Relaxed crystal structures

AcVO4 (P6222), no spin, relaxed in r2SCAN:
{"group": "P6_222", "cell": {"a": 7.625, "c": 6.856}, "sites": [["Ac", "3c", 0.5, 0, 0], ["V", "3d", 0.5, 0, 0.5], ["O", "12k", 0.4468, 0.1418, 0.3445]]}

AcVO4 (Pnma), no spin, relaxed in r2SCAN:
{"group": "Pnma", "cell": {"a": 8.719, "b": 5.53, "c": 7.127}, "sites": [["Ac", "4c", 0.1831, 0.25, 0.1597], ["V", "4c", 0.0526, 0.25, 0.6849], ["O", "4c", 0.8702, 0.25, 0.6035], ["O", "4c", 0.1908, 0.25, 0.5184], ["O", "8d", 0.0751, -0.0021, 0.8213]]}

AcVO4 (Pna21), relaxed in r2SCAN:
{"group": "Pna2_1", "cell": {"a": 8.807, "b": 7.071, "c": 5.524}, "sites": [["Ac", "4a", 0.187, 0.1609, 0], ["V", "4a", 0.0488, 0.6872, 0.0419], ["O", "4a", 0.0719, 0.7815, 0.7598], ["O", "4a", 0.0752, 0.8577, 0.2579], ["O", "4a", 0.132, 0.3845, 0.5938], ["O", "4a", 0.1802, 0.5168, 0.1046]]}

AcVO4 (Cmcm), no spin, relaxed in r2SCAN:
{"group": "Cmcm", "cell": {"a": 7.529, "b": 6.739, "c": 7.68}, "sites": [["Ac", "4c", 0, 0.6389, 0.25], ["V", "4c", 0, 0.144, 0.25], ["O", "8g", 0.1791, 0.9893, 0.25], ["O", "8f", 0, 0.3017, 0.0751]]}

AcVO4 (Cmce), relaxed in r2SCAN:
{"group": "Cmce", "cell": {"a": 7.657, "b": 15.127, "c": 6.722}, "sites": [["Ac", "8f", 0, 0.1284, 0.618], ["V", "8f", 0, 0.1198, 0.1168], ["O", "8f", 0, 0.0359, 0.2885], ["O", "8f", 0, 0.212, 0.2631], ["O", "16g", 0.1742, 0.1204, 0.9568]]}

LaVO4 (Cmce), relaxed in r2SCAN:
{"group": "Cmce", "cell": {"a": 7.462, "b": 14.799, "c": 6.551}, "sites": [["La", "8f", 0, 0.1271, 0.6217], ["V", "8f", 0, 0.121, 0.1191], ["O", "8f", 0, 0.0354, 0.295], ["O", "8f", 0, 0.2149, 0.2693], ["O", "16g", 0.178, 0.1203, 0.9543]]}
